Relaxed structures from a DFT study of gaseous MoCl3(OMe); name: trichloro(methoxo)molybdenum

They can include metastable forms and fragments. An ion may have rearranged or come apart. Learned potentials proposed many of the starting structures.

The cation of MoCl3(OMe) (1 C, 3 Cl, 3 H, 1 Mo and 1 O atoms, charge +1, doublet), relaxed in ωB97X-D3(BJ):
9
pbc="F F F"
Mo -0.19 -1.396 0.047
Cl 0.435 -3.209 -0.963
Cl -2.359 -1.2 0.004
Cl 0.303 -1.489 2.166
C 0.354 1.553 -0.227
O 0.451 0.132 -0.54
H 1.016 2.061 -0.924
H -0.684 1.855 -0.368
H 0.675 1.692 0.805

The anion of MoCl3(OMe) (1 C, 3 Cl, 3 H, 1 Mo and 1 O atoms, charge -1, quartet), relaxed in ωB97X-D3(BJ):
9
pbc="F F F"
Mo -0.864 -1.066 0.438
Cl -0.457 -3.046 -0.717
Cl -2.043 0.091 -1.307
Cl -0.928 -1.955 2.661
C 0.869 1.229 -0.253
O 0.424 0.302 0.707
H 1.263 0.723 -1.143
H 0.06 1.892 -0.576
H 1.675 1.829 0.189
